Relaxed structures: BaBi2O4

Sheets with different numbers of (100) layers were taken from layered BaBi2O4, stacked as in the bulk. Indices refer to the conventional cell of the ordered crystal (C2/m). Each sheet stands free in vacuum, and its atoms and in-plane lattice relaxed.

BaBi2O4 (C2/m), relaxed in r2SCAN+D3(BJ):
{"group": "C2/m", "cell": {"a": 19.654, "b": 4.428, "c": 6.152, "beta": 92.05}, "sites": [["Ba", "4i", 0.2335, 0, 0.2656], ["Bi", "4i", 0.0715, 0.5, 0.2661], ["Bi", "4i", 0.0982, 0, 0.8216], ["O", "4i", 0.0846, 0, 0.1676], ["O", "4i", 0.0951, 0.5, 0.9303], ["O", "4i", 0.1652, 0.5, 0.4168], ["O", "4i", 0.2009, 0, 0.8453]]}

BaBi2O4 (C2/m), relaxed in rVV10:
{"group": "C2/m", "cell": {"a": 19.615, "b": 4.505, "c": 6.23, "beta": 92.09}, "sites": [["Ba", "4i", 0.2336, 0, 0.2648], ["Bi", "4i", 0.0694, 0.5, 0.2694], ["Bi", "4i", 0.0963, 0, 0.8197], ["O", "4i", 0.0816, 0, 0.1697], ["O", "4i", 0.0899, 0.5, 0.9266], ["O", "4i", 0.1659, 0.5, 0.4186], ["O", "4i", 0.2012, 0, 0.8474]]}

A sheet of BaBi2O4 (C2/m), 1 layer, relaxed in r2SCAN+D3(BJ):
14
Lattice="6.0937 0 0 0 4.4192 0 0 0 20.0796" pbc="T T F"
Bi 1.526 2.21 6.505
O 0.936 0 6.819
Bi 4.89 0 7.092
O 5.568 2.21 7.054
O 2.453 2.21 8.309
O 4.968 0 9.109
Ba 1.465 0 9.682
Ba 4.279 2.21 10.398
O 0.776 2.21 10.971
O 3.291 0 11.771
O 0.175 0 13.026
Bi 0.854 2.21 12.987
O 4.807 2.21 13.261
Bi 4.217 0 13.575

A sheet of BaBi2O4 (C2/m), 1 layer, relaxed in rVV10:
14
Lattice="6.1564 0 0 0 4.4865 0 0 0 20.0796" pbc="T T F"
Bi 1.566 2.243 6.468
O 0.963 0 6.777
O 5.607 2.243 6.963
Bi 4.926 0 7.063
O 2.497 2.243 8.318
O 5.026 0 9.119
Ba 1.476 0 9.679
Ba 4.326 2.243 10.401
O 0.777 2.243 10.961
O 3.306 0 11.762
Bi 0.876 2.243 13.016
O 0.195 0 13.116
O 4.839 2.243 13.302
Bi 4.237 0 13.611

A sheet of BaBi2O4 (C2/m), 2 layers, relaxed in r2SCAN+D3(BJ):
28
Lattice="6.1265 0 0 0 4.4239 0 0 0 29.8809" pbc="T T F"
Bi 1.541 2.212 6.506
O 0.949 0 6.81
O 5.609 2.212 7.034
Bi 4.936 0 7.068
O 2.447 2.212 8.319
O 5.001 0 9.083
Ba 1.456 0 9.686
Ba 4.295 2.212 10.366
O 0.741 2.212 10.976
O 3.314 0 11.714
Bi 0.825 2.212 12.995
O 0.148 0 13.054
O 4.813 2.212 13.275
Bi 4.199 0 13.543
Bi 1.224 0 16.338
O 0.61 2.212 16.606
O 5.275 0 16.827
Bi 4.598 2.212 16.886
O 2.108 0 18.167
O 4.681 2.212 18.905
Ba 1.127 2.212 19.514
Ba 3.966 0 20.195
O 0.421 0 20.798
O 2.976 2.212 21.562
Bi 0.486 0 22.813
O 5.94 2.212 22.846
O 4.473 0 23.071
Bi 3.882 2.212 23.375

A sheet of BaBi2O4 (C2/m), 2 layers, relaxed in rVV10:
28
Lattice="6.2099 0 0 0 4.497 0 0 0 29.8809" pbc="T T F"
Bi 1.587 2.248 6.491
O 0.982 0 6.784
Bi 5 0 7.045
O 5.673 2.248 6.956
O 2.486 2.248 8.353
O 5.075 0 9.099
Ba 1.461 0 9.703
Ba 4.351 2.248 10.372
O 0.726 2.248 10.981
O 3.34 0 11.707
Bi 0.834 2.248 13.039
O 0.158 0 13.168
O 4.852 2.248 13.339
Bi 4.222 0 13.588
Bi 1.274 0 16.292
O 0.644 2.248 16.541
O 5.338 0 16.713
Bi 4.662 2.248 16.842
O 2.156 0 18.174
O 4.771 2.248 18.899
Ba 1.145 2.248 19.508
Ba 4.035 0 20.178
O 0.421 0 20.782
O 3.01 2.248 21.528
Bi 0.496 0 22.836
O 6.033 2.248 22.925
O 4.515 0 23.097
Bi 3.91 2.248 23.39
